Relaxed surfaces of NbW4N4O15H16 (P-4)

Miller indices refer to the conventional cell with roughly a = 8.9 Å, c = 3.9 Å. A slab's termination, or an adsorbate's site, needn't be the most stable one. Unless it was free, the lattice is the bulk crystal's, which may come from another functional.

A (100) slab (32 H, 8 N, 2 Nb, 30 O and 8 W atoms), relaxed in r2SCAN with the first 40 atoms held:
80
Lattice="3.9012 0 0 0 8.8595 0 0 0 32.2658" pbc="T T F"
O 3.887 0 11.82
O 3.899 2.695 12.703
W 0.001 7.023 12.67
O 1.952 7.039 12.671
H 2.587 0.478 12.904
H 1.499 1.705 13.159
N 1.956 0.906 13.582
O 0.002 5.313 13.555
H 1.25 0.233 13.884
H 2.509 1.226 14.375
O 1.949 3.578 14.429
W 3.9 3.579 14.413
O 0.018 7.941 14.422
H 2.403 5.769 14.544
H 1.392 6.985 15.023
O 3.883 1.827 15.331
N 1.945 6.192 15.343
H 1.315 5.514 15.772
H 2.651 6.494 16.016
Nb 0 0 16.249
O 1.951 0 16.249
O 0.014 4.43 16.249
H 2.651 2.365 16.483
H 1.315 3.346 16.727
N 1.945 2.668 17.156
O 3.883 7.032 17.168
H 1.392 1.875 17.476
H 2.403 3.091 17.955
O 0.018 0.919 18.077
O 1.949 5.281 18.07
W 3.9 5.28 18.086
H 2.509 7.633 18.124
H 1.25 8.626 18.615
O 0.002 3.547 18.944
N 1.956 7.953 18.917
H 1.499 7.154 19.34
H 2.587 8.382 19.595
W 0.001 1.837 19.829
O 1.952 1.821 19.828
O 3.899 6.165 19.796
O 1.981 0.058 7.024
H 1.986 2.006 6.989
H 1.127 3.476 7.414
H 2.821 3.494 7.427
O 0.014 4.524 7.544
N 1.976 2.848 7.562
Nb 0.032 8.721 7.592
O 0.041 7.067 8.267
H 1.971 2.555 8.539
O 0.017 0.951 9.069
W 0.066 5.165 9.245
O 1.978 5.239 9.274
H 2.375 7.45 9.268
H 1.494 8.808 9.763
N 1.974 7.96 10.047
O 0.023 3.517 10.095
H 1.311 7.321 10.5
H 2.715 8.233 10.708
O 1.953 1.803 10.934
O 0.026 6.217 10.933
W 3.895 1.846 11.008
O 3.898 0.026 20.666
O 1.957 7.16 21.497
W 3.886 7.174 21.456
O 0.008 2.484 21.647
H 2.13 1.562 22.569
O 3.9 5.662 22.654
O 1.98 3.893 22.755
W 0.112 3.842 22.903
H 1.136 0.435 23.347
O 0.042 8.119 23.26
N 2.002 1.031 23.429
H 2.808 0.361 23.523
H 0.473 7.552 23.954
H 1.947 1.694 24.198
H 2.206 6.303 24.224
O 0.035 3.271 24.532
N 1.588 6.572 24.986
H 1.201 5.708 25.351
H 2.181 6.961 25.71

A (110) slab (32 H, 8 N, 2 Nb, 30 O and 8 W atoms), relaxed in r2SCAN with the first 32 atoms held:
80
Lattice="3.9012 0 0 0 12.5292 0 0 0 27.8272" pbc="T T F"
H 2.403 9.138 11.761
W 0.001 3.83 12.013
O 1.952 3.818 12.024
N 1.945 10.002 12.027
H 2.651 10.692 12.289
H 1.25 1.508 12.619
O 3.899 5.662 12.632
O 3.883 11.887 12.723
H 1.315 9.826 12.809
H 2.509 0.459 12.974
O 1.949 7.507 13.228
W 3.9 7.497 13.216
N 1.956 1.246 13.308
H 2.587 2.028 13.485
H 1.499 5.285 13.655
O 3.887 3.132 13.914
O 0.014 9.397 13.914
H 1.499 0.98 14.173
H 2.587 4.236 14.342
N 1.956 5.019 14.519
O 1.949 11.286 14.599
W 3.9 11.297 14.611
H 2.509 5.806 14.853
H 1.315 8.968 15.018
O 3.883 6.907 15.104
O 3.899 0.602 15.195
H 1.25 4.757 15.208
H 2.651 8.102 15.538
W 0.001 2.435 15.814
O 1.952 2.447 15.803
N 1.945 8.792 15.8
H 2.403 9.656 16.066
H 1.91 12.38 6.489
O 0.081 4.642 7.317
O 3.812 9.982 7.494
H 1.834 11.077 7.49
N 1.889 12.094 7.46
H 2.016 3.256 8.006
H 2.751 12.434 7.966
H 1.049 12.516 7.977
O 0.023 7.407 8.515
H 2.816 1.948 8.79
H 1.133 2.02 8.795
N 1.994 2.61 8.794
W 0.187 5.575 8.757
O 3.891 0.709 8.881
O 2.014 5.666 8.928
W 3.728 9.233 9.037
O 1.918 9.099 9.245
H 2.021 3.16 9.653
O 0.012 10.712 10.13
O 0.024 4.398 10.183
Nb 0.024 0.144 10.718
O 1.95 0.08 10.765
H 1.391 10.337 11.242
O 0.007 2.004 11.388
O 3.877 8.087 11.511
O 0.023 10.638 16.428
O 0.021 4.343 16.492
H 1.427 8.436 16.598
Nb 0.043 6.175 17.05
O 1.945 6.306 17.103
O 0.01 1.712 17.657
H 1.857 3.375 17.903
O 0.034 8.267 17.923
W 0.071 10.094 18.191
O 1.978 10.118 18.272
N 1.935 3.674 18.877
W 0.078 0.445 19.005
H 2.77 4.313 18.969
O 3.845 5.568 18.996
H 1.11 4.258 19.112
O 1.963 0.591 19.196
H 2.004 2.827 19.439
H 1.793 7.615 19.524
H 3.369 6.196 19.605
O 0.006 11.211 19.739
N 2.234 7.334 20.396
H 2.551 8.185 20.848
H 1.496 6.945 20.971

A (120) slab (48 H, 12 N, 3 Nb, 45 O and 12 W atoms), relaxed in r2SCAN with the first 40 atoms held:
120
Lattice="3.9012 0 0 0 19.8104 0 0 0 25.6724" pbc="T T F"
H 2.403 1.96 11.352
H 2.509 13.913 11.426
H 2.587 5.886 11.481
H 2.651 17.86 11.564
O 0.018 3.957 12.214
H 1.25 5.228 12.248
H 1.392 16.977 12.232
H 1.315 18.627 12.221
O 0.014 0 12.279
H 1.315 1.183 12.336
N 1.945 1.981 12.256
H 1.392 2.834 12.325
N 1.956 5.966 12.279
H 1.499 6.87 12.258
O 3.899 7.959 12.292
O 3.899 11.852 12.265
H 1.499 12.941 12.299
N 1.956 13.845 12.278
H 1.25 14.582 12.309
O 0.018 15.853 12.343
N 1.945 17.829 12.301
H 2.651 1.951 12.993
H 2.509 5.897 13.131
H 2.587 13.925 13.076
H 2.403 17.85 13.205
O 1.949 7.977 14.231
W 3.9 7.985 14.217
O 0.002 9.919 14.225
W 0.001 11.844 14.199
O 1.952 11.858 14.207
O 3.883 1.917 14.264
Nb 0 3.962 14.26
O 1.951 3.962 14.26
O 3.883 6.008 14.255
O 3.887 13.867 14.26
W 0.001 15.89 14.32
O 1.952 15.877 14.312
O 0.002 17.816 14.294
W 3.9 19.75 14.302
O 1.949 19.758 14.288
H 2.355 17.897 6.946
H 2.386 6.034 7.041
H 2.203 9.882 6.96
H 2.319 13.783 7.082
N 1.819 17.894 7.803
H 1.287 5.067 7.909
N 1.849 5.946 7.892
N 1.761 9.871 7.868
N 1.771 13.821 7.931
H 1.2 17.043 7.891
H 1.225 18.751 7.891
H 1.192 6.755 8.046
H 1.167 9.01 8.021
H 1.112 10.71 8.025
H 1.149 14.683 7.977
H 1.163 12.971 8.05
O 0.086 15.849 8.296
O 0.025 0.005 8.382
O 0.011 4.04 8.377
O 0.057 11.763 8.442
O 0.069 7.908 8.467
H 2.499 9.899 8.573
H 2.485 17.89 8.581
H 2.516 5.915 8.671
H 2.428 13.866 8.716
W 3.836 0.11 10.125
W 0.055 3.972 10.13
Nb 3.887 15.95 10.138
O 1.945 3.982 10.246
O 3.854 13.719 10.238
O 3.861 17.886 10.226
O 1.955 0.055 10.261
O 3.894 2.007 10.25
O 3.859 5.965 10.289
O 1.951 7.951 10.34
W 3.776 7.981 10.29
O 3.871 9.854 10.31
O 1.947 11.776 10.322
W 3.766 11.853 10.275
O 1.963 15.785 10.275
H 2.682 2.025 15.538
H 2.645 9.943 15.523
H 2.733 5.975 15.571
H 2.71 13.778 15.578
H 1.586 0.987 16.195
H 1.251 2.607 16.183
H 1.499 5.035 16.175
H 1.338 6.672 16.15
H 1.404 9.096 16.218
H 1.247 13.235 16.18
H 1.609 14.85 16.169
N 1.987 1.912 16.287
N 1.997 5.912 16.287
O 0.012 7.926 16.28
N 1.986 9.924 16.303
H 1.38 10.742 16.25
O 0.024 11.891 16.328
N 1.991 13.919 16.298
O 0.003 15.916 16.302
O 3.9 19.754 16.289
O 0.025 3.939 16.357
H 2.424 2.003 17.203
H 2.396 5.957 17.223
H 2.483 9.906 17.196
H 2.397 13.858 17.233
W 0.014 15.928 18.123
W 0.01 19.755 18.122
W 0.03 3.931 18.219
W 0.022 7.908 18.152
Nb 0.021 11.929 18.211
O 0.011 1.965 18.331
O 1.969 7.878 18.317
O 0.009 9.821 18.345
O 0.006 13.96 18.33
O 1.96 15.917 18.293
O 0.011 17.849 18.305
O 1.959 19.787 18.309
O 1.973 3.934 18.361
O 0.017 5.91 18.355
O 1.967 11.898 18.577

A (101) slab (48 H, 12 N, 3 Nb, 45 O and 12 W atoms), relaxed in r2SCAN with the first 45 atoms held:
120
Lattice="8.8595 0 0 0 9.6803 0 0 0 26.356" pbc="T T F"
H 1.226 0.868 11.162
O 7.032 3.978 11.293
O 7.039 8.764 11.338
Nb 0 3.144 11.68
O 4.43 3.15 11.693
H 7.154 6.577 11.806
H 0.478 9.233 11.825
H 8.626 5.813 11.871
O 1.827 2.296 12.034
O 1.821 7.206 12.025
W 3.579 1.463 12.419
O 7.941 1.479 12.433
N 7.953 6.374 12.395
H 1.875 4.827 12.46
H 3.346 4.111 12.691
O 5.281 5.596 12.73
H 8.382 7.249 12.699
O 5.313 0.679 12.768
H 5.514 3.237 13.076
N 2.668 4.758 13.095
W 7.023 9.549 13.123
O 2.695 9.578 13.108
H 3.091 5.673 13.192
H 7.633 5.871 13.221
H 6.985 2.583 13.448
O 0 3.93 13.465
O 0 8.765 13.453
H 0.233 1.483 13.778
N 6.192 3.099 13.826
W 1.837 7.993 13.809
O 6.165 7.962 13.819
H 2.365 4.426 14.012
O 3.578 2.263 14.198
H 6.494 3.999 14.2
O 3.547 7.183 14.166
H 1.705 0.92 14.297
N 0.906 1.491 14.545
O 0.919 6.396 14.531
W 5.28 6.397 14.509
H 5.769 2.552 14.566
H 1.226 2.44 14.732
O 7.039 0.656 14.909
O 7.032 5.55 14.863
Nb 0 4.716 15.25
O 4.43 4.722 15.263
O 8.691 2.156 6.9
H 7.558 5.191 6.998
H 8.1 3.644 7.372
O 4.235 0.501 7.557
H 3.096 2.531 7.65
N 7.804 4.579 7.769
H 2.411 4.024 8.206
Nb 0.133 1.128 8.307
H 8.625 4.979 8.259
O 1.851 0.495 8.449
N 3.046 3.223 8.397
H 6.971 4.463 8.387
H 4.019 3.612 8.629
O 1.558 5.47 8.559
O 7.795 9.311 8.553
H 6.117 0.976 8.969
W 3.656 9.378 8.987
H 2.706 2.752 9.235
O 5.374 4.072 9.202
O 2.703 7.804 9.307
O 5.338 8.589 9.299
H 5.778 2.611 9.432
N 6.132 1.65 9.733
O 8.833 2.257 9.8
W 7.087 7.928 9.757
O 8.819 7.186 9.862
H 7.085 1.779 10.079
W 1.825 6.243 10.119
O 6.241 6.347 10.229
H 0.624 9.231 10.17
O 3.65 0.718 10.536
H 5.546 1.3 10.488
O 3.511 5.518 10.543
W 5.311 4.743 10.932
O 0.887 4.772 10.997
N 1.048 9.536 11.036
H 1.908 9.005 11.137
H 0.419 1.123 15.353
H 8.693 7.611 15.482
O 1.834 3.914 15.618
H 7.106 7.94 15.703
O 1.847 8.702 15.656
O 7.953 3.03 15.924
W 3.613 3.258 16.002
N 7.983 7.803 16.201
O 5.333 2.341 16.347
O 5.167 7.154 16.398
H 2.563 6.633 16.548
W 7.017 1.631 16.675
H 8.206 8.663 16.709
H 7.99 6.944 16.785
O 2.663 1.679 16.975
W 1.801 0.134 17.117
O 0.034 0.604 17.081
O 8.732 5.369 17.089
H 1.241 5.938 17.343
N 2.284 6.23 17.443
O 6.136 9.605 17.467
H 6.774 4.987 17.584
H 2.869 5.358 17.617
O 3.617 3.98 17.674
W 5.038 8.252 17.816
H 0.342 4.321 18.036
H 5.162 4.488 17.996
O 3.301 8.817 17.971
H 2.415 6.931 18.164
H 1.57 3.118 18.255
N 6.141 4.683 18.336
O 7.202 2.19 18.365
H 8.787 2.78 18.648
N 0.705 3.482 18.663
H 6.52 3.774 18.667
H 6.101 5.426 19.036
O 5.518 7.352 19.224
H 0.893 3.774 19.614
